Relaxed point defects in Na2GeSe3 (P21/c)

Each is one defect in a periodic cell, named by the atoms that it adds and removes. Nearby atoms may have rearranged, and its site needn't be the most stable one. Unless it was free, the lattice is the bulk crystal's, which may come from another functional.

One interstitial Ge atom (Ge13Na24Se36, charge +3, atomic moments summing to 0.6 μB), loosely relaxed in r2SCAN+rVV10:
73
Lattice="-9.4874 0 5.532 2.1671 0 11.0447 0 15.9633 0" pbc="T T T"
Na -2.744 0.395 1.719
Na -0.596 7.84 1.712
Se -1.862 13.724 2.518
Na -1.32 10.938 2.871
Se -0.561 2.216 2.974
Na -1.712 4.807 3.092
Ge -5.356 2.704 3.583
Se -6.316 9.012 3.746
Na 0.366 15.568 3.738
Se -5.502 12.944 3.871
Se -5.138 5.015 4.278
Se -4.184 0.994 4.595
Na -3.752 7.654 4.631
Ge -5.152 10.832 4.834
Se -8.562 6.247 5.41
Se -2.956 10.417 5.37
Na -2.827 13.46 5.387
Na -9.013 2.352 5.672
Na -1.926 2.47 5.735
Se -1.86 5.684 5.875
Ge -7.363 8.466 5.9
Ge 0.421 5.338 6.242
Ge -6.49 5.357 6.179
Na -0.832 8.435 6.387
Se -7.738 15.017 6.467
Se -0.64 14.965 6.522
Se 0.413 11.006 6.727
Se -6.573 10.959 6.775
Se 0.735 3.11 7.084
Se -6.478 3.201 7.094
Se -5.515 7.288 7.184
Na -5.188 0.504 7.354
Ge -6.567 13.356 7.539
Ge 0.536 13.254 7.557
Se -4.338 13.703 8.031
Na -3.884 10.812 8.286
Na -3.095 5.223 8.411
Se -2.887 2.302 8.555
Ge -0.646 2.669 9.033
Ge -7.884 2.834 9.066
Se -1.875 8.974 9.149
Na -2.041 15.522 9.214
Se -8.746 8.999 9.303
Se -0.832 12.849 9.516
Se -7.942 12.938 9.457
Se -7.988 5.151 9.636
Na 0.496 7.576 9.688
Se 0.489 0.902 10.004
Se -6.624 1.15 10.034
Se -0.371 4.861 10.007
Na -6.365 7.571 10.169
Ge -0.666 10.594 10.306
Ge -7.641 10.744 10.361
Se 1.587 10.12 10.875
Se -5.418 10.364 10.892
Na -5.267 13.338 10.993
Na 1.788 13.302 10.956
Se -4.213 5.585 11.055
Na -4.381 2.569 11.162
Na -3.349 8.387 11.633
Ge -2.011 5.215 11.716
Se -3.08 14.93 11.97
Se -1.915 10.891 12.347
Se -1.769 3.055 12.703
Se -7.812 7.038 12.739
Na -7.596 0.401 12.836
Se -1.054 7.032 12.833
Ge -1.886 13.222 12.99
Na -5.69 5.262 13.606
Se -6.731 13.651 13.63
Na -6.422 10.706 13.74
Se -5.416 2.372 14.083
Na -4.539 15.585 14.73

One interstitial Ge atom (Ge13Na24Se36, charge +1, atomic moments summing to 0.6 μB), relaxed in r2SCAN+rVV10:
73
Lattice="-9.4874 0 5.532 2.1671 0 11.0447 0 15.9633 0" pbc="T T T"
Na -0.504 7.844 1.613
Na -2.739 0.412 1.775
Se -1.866 13.723 2.524
Na -1.409 10.924 2.805
Na -1.614 4.789 3.038
Se -0.617 2.141 3.093
Ge -5.334 2.726 3.629
Se -6.353 8.977 3.731
Se 0.643 9.021 3.813
Se -5.505 12.955 3.849
Na 0.369 15.516 3.772
Se -5.038 4.909 4.535
Se -4.182 0.936 4.559
Na -3.818 7.628 4.592
Ge -5.25 10.814 4.818
Se -3.027 10.425 5.32
Na -2.832 13.444 5.43
Na -9.311 2.801 5.515
Se -8.522 6.019 5.49
Na -2.02 2.531 5.717
Se -1.729 5.685 5.807
Ge -7.313 8.305 6.036
Ge 0.539 5.272 6.164
Na -0.82 8.424 6.389
Ge -6.438 5.187 6.528
Se -0.636 14.997 6.513
Se -7.679 15.056 6.519
Se 0.384 11.049 6.724
Se -6.768 11.116 6.665
Se -6.761 2.734 6.889
Se 0.705 3.054 7.077
Se -5.25 7.457 7.218
Na -5.129 0.463 7.436
Ge -6.468 13.35 7.501
Ge 0.535 13.287 7.562
Se -4.245 13.673 8.079
Na -4.076 10.644 8.184
Na -3.144 5.424 8.349
Se -2.976 2.413 8.527
Ge -7.85 2.617 8.995
Ge -0.72 2.723 8.998
Se -1.886 9 9.149
Na -2.092 15.565 9.189
Se -7.886 12.953 9.433
Se -0.806 12.933 9.531
Se -7.798 4.967 9.603
Na 0.602 7.594 9.623
Se 0.397 0.965 10.021
Se -0.394 4.894 9.981
Na -6.364 7.59 10.019
Se -6.611 1.018 10.146
Ge -0.688 10.657 10.276
Ge -7.681 10.763 10.344
Se 1.531 10.139 10.815
Se -5.457 10.37 10.874
Na 1.902 13.258 11.002
Na -5.249 13.375 10.951
Se -4.18 5.63 11.114
Na -4.454 2.635 11.165
Ge -1.981 5.246 11.748
Na -3.341 8.413 11.727
Se -3.079 14.993 11.966
Se -1.984 10.964 12.282
Se -1.761 3.083 12.718
Se -7.706 6.977 12.67
Na -7.6 0.412 12.889
Se -0.971 7.034 12.854
Ge -1.904 13.271 12.983
Se -6.719 13.667 13.62
Na -6.417 10.704 13.744
Na -5.498 5.369 13.785
Se -5.382 2.407 14.031
Na -4.552 15.618 14.776

Se in place of one Na atom (Ge12Na23Se37, charge +1), loosely relaxed in r2SCAN+rVV10:
72
Lattice="-9.4874 0 5.532 2.1671 0 11.0447 0 15.9633 0" pbc="T T T"
Se -3.03 6.956 1.863
Na -2.812 0.407 1.972
Se -1.88 13.648 2.507
Na -1.615 10.652 2.641
Se -0.555 2.333 2.748
Na -0.752 5.4 2.793
Na 0.296 15.507 3.647
Ge -5.411 2.693 3.689
Se 0.527 8.942 3.702
Se -5.499 12.927 3.878
Se -5.222 4.957 4.379
Na -3.977 7.589 4.624
Se -4.218 0.959 4.654
Ge -5.329 10.676 4.691
Se -3.106 10.302 5.258
Na -2.76 13.261 5.416
Se -9.091 2.176 5.566
Na -2.091 2.651 5.705
Se -1.766 5.6 5.737
Se -8.782 5.882 5.783
Ge 0.455 5.26 6.312
Ge -6.606 5.384 6.324
Na -0.909 8.393 6.434
Na -7.9 8.471 6.491
Se -7.699 14.993 6.499
Se -0.65 15.066 6.505
Se -6.744 11.04 6.605
Se 0.28 11.059 6.633
Se -6.498 3.049 7.023
Se 0.641 3 7.133
Na -5.244 0.381 7.385
Se -5.347 7.004 7.395
Ge -6.547 13.246 7.488
Ge 0.514 13.285 7.474
Se -4.307 13.597 8.026
Na -4.086 10.592 8.138
Na -3.152 5.401 8.43
Se -2.947 2.272 8.587
Ge -7.821 2.696 8.988
Ge -0.731 2.787 9.081
Na -2.298 15.439 9.139
Se -1.9 8.967 9.21
Se -7.941 12.908 9.415
Se -0.855 12.965 9.419
Se -7.644 4.891 9.897
Se -6.685 0.977 10.054
Se -0.535 4.917 10.056
Na -6.455 7.575 10.125
Na 0.606 7.619 10.112
Se 0.598 1.083 10.201
Ge -0.734 10.707 10.227
Ge -7.791 10.675 10.253
Se -5.566 10.285 10.798
Se 1.483 10.307 10.79
Na -5.205 13.252 10.925
Na 1.843 13.253 10.944
Na -4.629 2.791 10.989
Se -4.248 5.677 11.296
Ge -2.057 5.236 11.919
Na -3.335 8.4 11.954
Se -3.083 15.053 11.988
Se -2.158 11.067 12.128
Se -2.103 2.916 12.629
Na -7.574 0.352 12.785
Se -7.891 6.995 12.858
Ge -1.944 13.283 12.998
Se -6.735 13.634 13.54
Na -6.485 10.623 13.697
Na -5.732 5.423 13.994
Se -5.581 2.315 14.291
Se -4.322 8.932 14.737
Na -4.592 15.498 14.801

Se in place of one Na atom (Ge12Na23Se37, charge +3), relaxed in r2SCAN+rVV10:
72
Lattice="-9.4874 0 5.532 2.1671 0 11.0447 0 15.9633 0" pbc="T T T"
Na -2.87 0.411 1.789
Se -3.014 7.076 1.774
Se -1.952 13.671 2.46
Na -1.502 10.764 2.589
Se -0.564 2.355 2.975
Na -1.1 5.234 2.981
Ge -5.436 2.776 3.685
Na 0.275 15.601 3.659
Se -5.613 12.79 3.826
Se -6.533 8.869 3.9
Se -5.449 5.153 4.303
Na -3.827 7.573 4.503
Se -4.281 1.054 4.712
Ge -5.213 10.641 4.74
Se -2.962 10.318 5.189
Na -2.949 13.394 5.29
Na -8.99 2.255 5.717
Na -1.997 2.535 5.715
Se -1.932 5.601 5.878
Se -8.868 6.297 6.118
Ge -6.686 5.43 6.289
Ge 0.339 5.288 6.373
Se -7.845 14.94 6.367
Se -0.742 14.859 6.411
Se 0.411 10.799 6.539
Na -1.098 8.333 6.61
Se -7.737 8.636 6.567
Se -6.296 10.919 6.893
Se 0.681 3.066 7.202
Se -6.424 3.308 7.236
Se -5.687 7.399 7.303
Na -5.3 0.518 7.398
Ge 0.437 13.103 7.356
Ge -6.636 13.338 7.476
Se -4.414 13.745 7.956
Na -3.589 10.918 8.271
Na -3.031 5.114 8.538
Se -2.912 2.219 8.626
Se -8.759 8.939 8.954
Ge -0.684 2.587 9.147
Ge -7.874 2.806 9.148
Na -2.039 15.445 9.211
Se -1.899 8.798 9.309
Se -1.014 12.658 9.25
Se -8.037 12.873 9.356
Se -7.81 5.052 9.932
Na 0.594 7.529 10.013
Se 0.457 0.801 10.091
Se -6.656 1.056 10.051
Se -0.371 4.768 10.108
Ge -7.613 10.687 10.187
Na -6.336 7.517 10.316
Ge -0.696 10.524 10.3
Se 1.616 10.272 10.741
Se -5.413 10.302 10.752
Na 1.571 13.394 10.801
Na -5.347 13.329 10.895
Na -4.385 2.515 11.238
Se -4.169 5.56 11.17
Ge -1.949 5.266 11.86
Na -3.361 8.302 11.93
Se -3.177 14.914 11.955
Se -2.062 10.902 12.241
Na -7.718 0.308 12.829
Se -7.981 7.083 12.833
Se -1.76 3.133 12.903
Ge -1.985 13.196 12.964
Se -6.86 13.54 13.494
Na -5.884 5.19 13.618
Na -6.389 10.637 13.651
Se -5.465 2.331 14.118
Na -4.512 15.553 14.687

Se in place of one Na atom (Ge12Na23Se37, charge -1), loosely relaxed in r2SCAN+rVV10:
72
Lattice="-9.4874 0 5.532 2.1671 0 11.0447 0 15.9633 0" pbc="T T T"
Na -2.724 0.413 1.836
Se -2.932 6.958 1.881
Na -1.992 10.641 2.45
Se -1.938 13.617 2.506
Na -0.6 5.425 2.883
Se -0.48 2.407 3
Ge -5.305 2.621 3.531
Na 0.277 15.608 3.624
Se 0.04 9.283 3.883
Se -5.583 12.926 3.898
Se -4.95 4.792 4.433
Na -4.067 7.574 4.521
Se -4.141 0.886 4.562
Ge -5.51 10.641 4.71
Se -3.264 10.277 5.221
Na -2.802 13.233 5.393
Na -2.035 2.701 5.614
Se -8.605 5.438 5.639
Na -8.989 2.56 5.666
Se -1.6 5.668 5.746
Ge -6.398 5.239 6.307
Ge 0.598 5.277 6.366
Se -7.751 15.022 6.439
Se -0.708 15.105 6.4
Se -6.966 11.009 6.616
Se 0.186 11.148 6.606
Na -0.872 8.333 6.657
Se -6.271 3.003 7.207
Se 0.698 3.023 7.185
Na -5.19 0.348 7.316
Se -5.118 6.91 7.265
Ge -6.579 13.238 7.408
Ge 0.434 13.377 7.45
Se -8.688 7.824 7.728
Se -4.328 13.569 7.951
Na -4.249 10.519 8.057
Na -3.055 5.33 8.416
Se -2.924 2.374 8.54
Ge -7.716 2.676 9.093
Ge -0.684 2.7 9.114
Se -2.026 9.015 9.217
Na -2.156 15.633 9.212
Se -0.995 13.055 9.346
Se -7.834 13.114 9.469
Na -6.609 7.61 9.691
Se -0.434 4.924 9.989
Se -6.612 0.876 10.075
Se 0.448 0.923 10.117
Se -7.362 4.819 10.085
Ge -0.858 10.793 10.147
Ge -7.864 10.871 10.231
Na 1.117 7.597 10.599
Se -5.702 10.205 10.697
Se 1.335 10.455 10.755
Na -5.104 13.157 10.912
Na 1.726 13.377 10.884
Na -4.548 2.71 11.134
Se -4.115 5.673 11.261
Ge -1.916 5.255 11.864
Na -3.287 8.391 11.955
Se -2.376 11.192 12
Se -3.155 15.094 12.007
Se -1.799 2.97 12.61
Na -7.589 0.409 12.839
Se -7.767 7.028 12.923
Ge -2.029 13.33 13.021
Se -6.799 13.637 13.519
Na -6.638 10.611 13.663
Na -5.522 5.376 13.9
Se -5.389 2.325 14.062
Se -4.447 8.945 14.646
Na -4.581 15.552 14.735

Se in place of one Na atom (Ge12Na23Se37, charge -3), loosely relaxed in r2SCAN+rVV10:
72
Lattice="-9.4874 0 5.532 2.1671 0 11.0447 0 15.9633 0" pbc="T T T"
Se -2.952 6.995 1.812
Na -2.782 0.469 1.894
Na -1.661 10.616 2.513
Se -1.93 13.669 2.512
Na -0.702 5.276 2.781
Se -0.513 2.239 3.107
Ge -5.328 2.813 3.691
Na 0.329 15.513 3.714
Se 0.405 9.045 3.829
Se -5.582 12.914 3.892
Se -4.197 0.92 4.539
Na -4.036 7.527 4.508
Ge -5.398 10.612 4.656
Se -4.965 4.833 4.803
Se -3.129 10.333 5.093
Na -2.829 13.266 5.387
Se -8.837 5.562 5.497
Na -2.163 2.751 5.603
Se -1.564 5.639 5.613
Na -9.032 2.621 5.746
Ge 0.623 5.251 6.27
Se -7.714 14.889 6.432
Se -0.723 15.062 6.442
Na -1.025 8.332 6.52
Se -6.851 10.857 6.587
Se 0.234 11.121 6.684
Ge -6.566 5.629 6.899
Se -6.474 2.718 7.11
Se -8.664 7.433 7.141
Se 0.576 2.993 7.151
Se -4.684 7.455 7.341
Na -5.224 0.27 7.387
Ge -6.57 13.092 7.398
Ge 0.45 13.357 7.498
Na -4.26 10.266 8.007
Se -4.33 13.464 7.971
Na -3.207 5.317 8.297
Se -3.054 2.32 8.538
Ge -7.687 2.471 9.048
Ge -0.813 2.722 9.084
Se -1.904 9.056 9.198
Na -2.192 15.601 9.199
Se -7.937 12.943 9.385
Se -0.902 13.079 9.457
Na -6.467 7.606 9.617
Se -0.676 4.985 9.846
Se -7.35 4.703 10.015
Se 0.35 0.993 10.156
Ge -0.725 10.786 10.197
Se -6.615 0.769 10.269
Na 0.859 7.57 10.307
Ge -7.822 10.743 10.308
Se -5.603 10.321 10.825
Se 1.478 10.392 10.761
Na -5.298 13.324 10.856
Na 1.742 13.325 10.907
Na -4.639 2.764 11.213
Se -4.209 5.716 11.333
Na -3.292 8.417 11.813
Ge -1.989 5.299 11.85
Se -3.165 15.018 11.983
Se -2.172 11.092 12.112
Se -1.855 3.065 12.691
Se -7.79 7.021 12.832
Na -7.64 0.483 12.992
Ge -2.003 13.288 13.023
Se -6.787 13.699 13.536
Na -6.536 10.668 13.691
Na -5.36 5.625 14.035
Se -5.41 2.469 14.126
Se -4.335 8.962 14.524
Na -4.545 15.652 14.726

Se in place of one Na atom (Ge12Na23Se37, charge +2, atomic moments summing to 0.7 μB), loosely relaxed in r2SCAN+rVV10:
72
Lattice="-9.4874 0 5.532 2.1671 0 11.0447 0 15.9633 0" pbc="T T T"
Na -2.854 0.398 1.81
Se -2.977 7.055 1.824
Se -1.972 13.64 2.458
Na -1.589 10.686 2.564
Se -0.569 2.355 3.002
Na -0.989 5.28 3.005
Na 0.288 15.578 3.63
Ge -5.427 2.743 3.654
Se -5.644 12.8 3.842
Se -6.545 8.86 3.932
Se -5.434 5.091 4.297
Na -3.85 7.522 4.6
Se -4.26 1.025 4.686
Ge -5.245 10.642 4.768
Se -2.991 10.311 5.208
Na -2.975 13.38 5.313
Na -9.017 2.232 5.695
Na -2.001 2.575 5.702
Se -1.834 5.6 5.856
Se -8.694 6.334 6.151
Ge 0.418 5.285 6.36
Ge -6.474 5.456 6.402
Se -0.735 14.881 6.359
Se -7.845 14.964 6.377
Se 0.379 10.808 6.5
Se -7.809 8.625 6.552
Na -1.113 8.315 6.666
Se -6.421 10.981 6.852
Se -6.538 3.201 7.118
Se 0.709 3.068 7.223
Ge 0.413 13.109 7.32
Na -5.288 0.527 7.394
Se -5.177 7.099 7.424
Ge -6.605 13.349 7.464
Se -4.394 13.783 7.99
Na -3.75 10.858 8.235
Na -3.102 5.228 8.514
Se -2.934 2.289 8.591
Se -8.755 8.911 8.936
Ge -0.707 2.638 9.136
Ge -7.849 2.765 9.125
Se -1.096 12.705 9.168
Na -2.095 15.491 9.2
Se -1.979 8.803 9.323
Se -8.009 12.888 9.358
Se -7.693 5.001 9.945
Se 0.403 0.824 10.076
Se -6.654 1.015 10.062
Se -0.371 4.813 10.099
Na 0.588 7.568 10.075
Ge -7.628 10.677 10.15
Na -6.251 7.519 10.179
Ge -0.786 10.58 10.236
Se 1.485 10.308 10.729
Se -5.438 10.305 10.769
Na 1.549 13.389 10.801
Na -5.337 13.332 10.904
Na -4.401 2.555 11.215
Se -4.148 5.587 11.253
Ge -1.925 5.262 11.888
Na -3.351 8.312 12.025
Se -3.193 14.955 11.987
Se -2.17 10.973 12.161
Na -7.724 0.323 12.832
Se -7.936 7.094 12.829
Se -1.765 3.087 12.851
Ge -2.022 13.215 12.982
Se -6.89 13.547 13.496
Na -5.849 5.213 13.687
Na -6.438 10.628 13.667
Se -5.461 2.3 14.088
Na -4.529 15.548 14.701

Se in place of one Na atom (Ge12Na23Se37, charge -2, atomic moments summing to 0.6 μB), relaxed in r2SCAN+rVV10:
72
Lattice="-9.4874 0 5.532 2.1671 0 11.0447 0 15.9633 0" pbc="T T T"
Na -2.708 0.409 1.832
Se -2.994 6.988 1.909
Na -1.993 10.583 2.452
Se -1.885 13.599 2.492
Na -0.643 5.431 2.891
Se -0.463 2.417 3.026
Ge -5.285 2.619 3.505
Na 0.286 15.575 3.602
Se -0.141 9.094 3.924
Se -5.538 12.982 3.948
Se -4.952 4.787 4.428
Se -4.124 0.894 4.548
Na -4.17 7.625 4.53
Ge -5.593 10.699 4.803
Se -3.35 10.259 5.273
Na -2.693 13.153 5.401
Se -8.635 5.315 5.587
Na -8.851 2.405 5.69
Na -2.023 2.706 5.655
Se -1.619 5.678 5.796
Ge -6.434 5.224 6.284
Ge 0.582 5.298 6.403
Se 0.175 11.196 6.376
Se -7.761 15.054 6.373
Se -0.688 15.131 6.43
Na -0.849 8.388 6.711
Se -7.004 11.094 6.776
Se 0.727 3.039 7.218
Se -5.188 6.92 7.243
Na -5.2 0.366 7.271
Se -6.223 3.042 7.283
Ge 0.431 13.314 7.392
Ge -6.568 13.37 7.517
Se -8.782 7.819 7.692
Se -4.261 13.637 7.855
Na -4.24 10.55 8.119
Na -3.113 5.333 8.403
Se -2.889 2.371 8.559
Ge -7.71 2.713 9.14
Ge -0.655 2.72 9.145
Na -2.139 15.609 9.173
Se -2.025 8.965 9.253
Se -1.006 13.002 9.302
Na -6.703 7.652 9.66
Se -7.496 13.428 9.695
Ge -7.848 10.929 9.864
Se -0.478 4.974 9.965
Se -6.609 0.914 10.094
Se 0.475 0.938 10.137
Se -7.381 4.867 10.122
Ge -0.849 10.76 10.133
Na 1.17 7.572 10.677
Se -5.722 10.141 10.695
Se 1.342 10.409 10.726
Na 1.762 13.304 10.849
Na -4.91 12.995 10.956
Na -4.505 2.7 11.099
Se -4.142 5.666 11.257
Ge -1.938 5.29 11.857
Na -3.444 8.443 11.954
Se -2.344 11.179 12.019
Se -3.092 15.077 11.997
Se -1.783 2.996 12.587
Na -7.607 0.362 12.833
Se -7.779 7.033 12.975
Ge -1.988 13.311 13.051
Na -6.76 10.528 13.501
Se -6.816 13.596 13.539
Na -5.552 5.332 13.87
Se -5.356 2.295 14.01
Se -4.535 9.029 14.693
Na -4.585 15.527 14.659

Se in place of one Ge atom (Ge11Na24Se37, charge +2), loosely relaxed in r2SCAN+rVV10:
72
Lattice="-9.4874 0 5.532 2.1671 0 11.0447 0 15.9633 0" pbc="T T T"
Na -2.904 0.253 1.736
Se -2.765 7.152 1.905
Se -1.99 13.583 2.429
Na -1.691 10.631 2.557
Se -1.451 2.839 2.753
Na -0.533 5.753 3.087
Se 0.471 8.91 3.62
Na 0.107 15.444 3.591
Ge -5.233 2.575 3.8
Se -5.658 12.841 3.755
Na -4.043 7.584 4.557
Ge -5.393 10.638 4.647
Se -4.174 0.746 4.685
Se -4.826 4.673 4.89
Se -3.166 10.291 5.2
Na -2.917 13.267 5.34
Na -9.255 2.778 5.55
Na -2.179 2.686 5.795
Se -8.667 5.695 5.831
Se -1.623 5.675 5.913
Na -0.901 8.437 6.39
Na -7.993 8.495 6.391
Se -0.767 15.022 6.391
Se -7.828 15.056 6.429
Ge 0.539 5.222 6.529
Ge -6.493 5.411 6.506
Se 0.246 11.033 6.535
Se -6.804 11.058 6.552
Na -5.288 0.344 7.343
Se 0.645 2.959 7.258
Se -6.326 3.127 7.325
Se -5.286 7.123 7.44
Ge -6.645 13.287 7.406
Ge 0.414 13.262 7.376
Se -4.419 13.644 7.973
Na -4.053 10.637 8.103
Na -3.054 5.467 8.573
Se -2.991 2.39 8.692
Ge -0.742 2.619 9.203
Se -7.849 2.68 9.151
Se -1.9 8.857 9.161
Na -2.191 15.498 9.153
Se -8.038 12.888 9.319
Se -1.021 12.863 9.26
Na 0.665 7.643 9.993
Na -6.498 7.652 10.024
Se 0.404 0.84 10.14
Se -6.72 0.901 10.103
Se -0.279 4.831 10.08
Ge -0.775 10.653 10.145
Ge -7.832 10.659 10.165
Se -7.337 4.778 10.276
Se -5.606 10.281 10.725
Se 1.456 10.343 10.713
Na 1.696 13.323 10.83
Na -5.293 13.202 10.869
Na -4.561 2.682 11.172
Se -3.898 5.538 11.493
Se -3.227 15.005 11.928
Ge -1.644 5.371 11.966
Na -3.309 8.384 11.955
Se -2.239 11.035 12.015
Se -7.603 6.945 12.821
Se -1.463 3.076 12.938
Ge -2.058 13.239 12.917
Na -7.76 0.319 12.966
Se -6.842 13.635 13.461
Na -6.483 10.677 13.636
Se -5.232 2.421 14.053
Na -5.379 5.455 14.083
Se -4.39 8.863 14.706
Na -4.612 15.507 14.705

Se in place of one Ge atom (Ge11Na24Se37, charge +1, atomic moments summing to 0.6 μB), loosely relaxed in r2SCAN+rVV10:
72
Lattice="-9.4874 0 5.532 2.1671 0 11.0447 0 15.9633 0" pbc="T T T"
Na -2.838 0.388 1.67
Se -3.039 7.091 1.841
Se -1.965 13.683 2.411
Na -1.644 10.693 2.588
Na -1.16 5.193 2.902
Se -0.33 2.304 3.147
Na 0.382 15.456 3.635
Ge -5.221 2.623 3.727
Se 0.537 8.7 3.751
Se -5.579 12.892 3.814
Se -4.067 0.803 4.591
Na -4.078 7.496 4.591
Ge -5.377 10.629 4.608
Se -4.908 4.649 4.964
Se -3.141 10.286 5.153
Na -2.908 13.319 5.342
Na -8.871 2.569 5.737
Na -1.998 2.671 5.722
Se -8.784 5.569 5.766
Se -1.85 5.72 5.98
Ge 0.44 5.587 6.343
Na -8.037 8.389 6.38
Se -7.798 14.984 6.417
Se -0.687 14.999 6.356
Ge -6.616 5.386 6.529
Na -1.06 8.453 6.515
Se -6.764 10.984 6.534
Se 0.26 10.989 6.547
Se 0.866 3.297 7.132
Na -5.254 0.388 7.276
Se -5.441 7.189 7.374
Ge -6.636 13.212 7.394
Ge 0.458 13.239 7.36
Se -6.245 3.237 7.592
Se -4.442 13.63 8.024
Na -4.095 10.634 8.079
Na -3.339 5.297 8.479
Se -2.815 2.33 8.554
Ge -0.59 2.793 9.041
Na -1.993 15.576 9.134
Se -1.985 8.924 9.232
Se -8.167 12.68 9.19
Se -1.013 12.873 9.234
Se -7.665 2.797 9.521
Se -8.108 5.69 9.678
Se 0.576 1.044 10.039
Se -0.499 4.975 10.01
Se -6.475 0.789 10.098
Na 0.539 7.636 10.148
Ge -7.776 10.546 10.214
Ge -0.806 10.686 10.191
Na -6.144 7.543 10.317
Se -5.544 10.311 10.76
Se 1.423 10.344 10.783
Na 1.682 13.327 10.823
Na -5.311 13.264 10.885
Na -4.177 2.411 11.288
Se -4.202 5.491 11.386
Ge -1.942 5.274 11.909
Se -3.186 15.04 11.879
Na -3.331 8.391 11.988
Se -2.236 11.093 12.072
Na -7.668 0.408 12.855
Ge -2.026 13.309 12.936
Se -1.512 3.157 12.973
Se -7.822 7.196 13.015
Se -6.813 13.596 13.476
Na -6.58 10.569 13.655
Na -5.857 5.228 13.925
Se -5.258 2.326 14.132
Se -4.403 8.889 14.674
Na -4.543 15.52 14.686

Na in place of one Se atom (Ge12Na25Se35, charge +1), relaxed in r2SCAN+rVV10:
72
Lattice="-9.4874 0 5.532 2.1671 0 11.0447 0 15.9633 0" pbc="T T T"
Na -2.8 0.466 2
Se -3.066 7.079 1.968
Se -1.81 13.665 2.371
Na -1.475 10.643 2.622
Na -0.9 5.235 2.965
Se -0.456 2.17 3.101
Na 0.596 15.293 3.58
Ge -5.35 2.771 3.671
Se 0.475 8.643 3.76
Se -5.296 13.198 3.898
Se -6.71 9.545 4.19
Se -5.176 4.997 4.538
Se -4.201 1.011 4.665
Na -4.209 7.815 4.708
Ge -5.36 11.159 5.203
Na -2.715 13.426 5.368
Se -3.176 10.478 5.55
Na -1.986 2.609 5.723
Na -8.998 2.65 5.766
Se -1.773 5.63 5.843
Se -8.815 5.633 5.903
Se -7.635 14.659 6.209
Se 0.189 11.07 6.281
Ge 0.447 5.279 6.411
Se -0.577 15.034 6.386
Ge -6.583 5.298 6.461
Na -0.902 8.338 6.543
Na -7.924 8.394 6.617
Ge -6.287 12.859 7.021
Na -5.326 0.293 7.346
Se -6.304 3.077 7.327
Se 0.689 3.075 7.32
Ge 0.471 13.196 7.329
Se -5.417 7.057 7.45
Se -4.343 13.585 8.059
Na -3.692 10.762 8.414
Na -3.316 5.265 8.457
Se -2.958 2.275 8.618
Se -8.075 12.33 8.576
Na -2.031 15.549 9.124
Ge -7.749 2.623 9.204
Ge -0.763 2.721 9.197
Se -0.966 12.785 9.239
Se -1.825 8.824 9.308
Se -7.63 4.864 10.041
Se -0.648 4.975 10.005
Ge -7.783 10.482 10.02
Se -6.539 0.869 10.149
Na -6.403 7.45 10.201
Se 0.44 1.021 10.257
Na 0.678 7.471 10.304
Ge -0.7 10.612 10.269
Se -5.573 10.247 10.73
Se 1.549 10.211 10.677
Na 1.201 14.219 10.703
Na -5.255 13.266 10.877
Na -4.436 2.641 11.245
Se -4.254 5.65 11.412
Se -3.06 14.967 11.847
Na -3.36 8.397 11.901
Ge -2.019 5.336 11.957
Se -2.055 10.988 12.233
Se -1.754 3.121 12.818
Na -7.6 0.444 12.884
Ge -1.875 13.28 12.917
Se -7.863 7.011 12.99
Na -6.935 10.049 13.364
Se -6.793 13.591 13.407
Na -5.756 5.281 14.035
Se -5.402 2.362 14.138
Na -4.468 15.647 14.589
Na -5.943 12.164 15.672

Na in place of one Se atom (Ge12Na25Se35, charge +3), relaxed in r2SCAN+rVV10:
72
Lattice="-9.4874 0 5.532 2.1671 0 11.0447 0 15.9633 0" pbc="T T T"
Na -2.783 0.493 1.822
Se -2.962 7.114 1.874
Se -1.963 13.625 2.5
Na -1.497 10.584 2.603
Na -0.868 5.247 2.792
Se -0.611 2.264 3.015
Ge -5.319 2.642 3.507
Se 0.633 8.934 3.639
Se -6.634 9.188 3.89
Ge -4.856 10.633 3.905
Na -0.161 15.457 3.912
Se -5.312 12.974 4.269
Se -4.116 0.843 4.408
Se -5.004 4.752 4.581
Na -3.989 7.439 4.707
Se -3.008 10.161 5.169
Na -7.926 12.332 5.515
Na -2.595 13.101 5.478
Na -9.04 2.57 5.597
Na -2.15 2.764 5.606
Se -1.512 5.611 5.674
Se -8.674 5.587 5.849
Ge 0.647 5.07 6.322
Ge -6.481 5.119 6.446
Na -0.635 8.253 6.425
Se 0.22 11.072 6.447
Se -7.916 15.28 6.365
Na -7.722 8.276 6.574
Se -0.718 14.967 6.697
Na -4.6 0.537 7.113
Se -6.418 2.788 7.095
Se 0.585 2.84 7.186
Se -5.302 6.86 7.449
Ge 0.418 13.153 7.586
Na -3.906 10.781 8.23
Se -4.531 13.827 8.217
Ge -6.745 14.51 8.203
Na -3.023 5.381 8.429
Se -3.015 2.375 8.629
Se -8.229 12.629 8.616
Ge -7.853 2.424 8.962
Ge -0.766 2.659 9.145
Se -1.894 8.885 9.321
Se -1.187 12.719 9.383
Na -2.203 15.565 9.359
Se -6.788 0.388 9.916
Se -0.451 4.885 9.981
Se -7.231 4.4 10.143
Na -6.436 7.46 10.128
Ge -7.765 10.763 10.085
Se 0.392 0.919 10.195
Na 0.747 7.471 10.164
Ge -0.71 10.569 10.325
Se -5.562 10.429 10.713
Se 1.525 10.255 10.795
Na 1.063 14.121 10.824
Na -4.526 2.813 11.151
Na -5.227 13.259 11.159
Se -4.124 5.726 11.326
Ge -1.91 5.362 11.866
Na -3.414 8.384 12.02
Se -3.248 15.062 12.075
Se -2.28 11.102 12.398
Se -1.719 3.124 12.698
Se -7.682 6.832 12.85
Na -7.612 0.304 13.075
Ge -2.066 13.446 13.175
Na -6.741 10.393 13.483
Se -6.863 13.492 13.818
Se -5.387 2.32 13.966
Na -5.503 5.303 14.019
Na -4.533 15.602 14.745
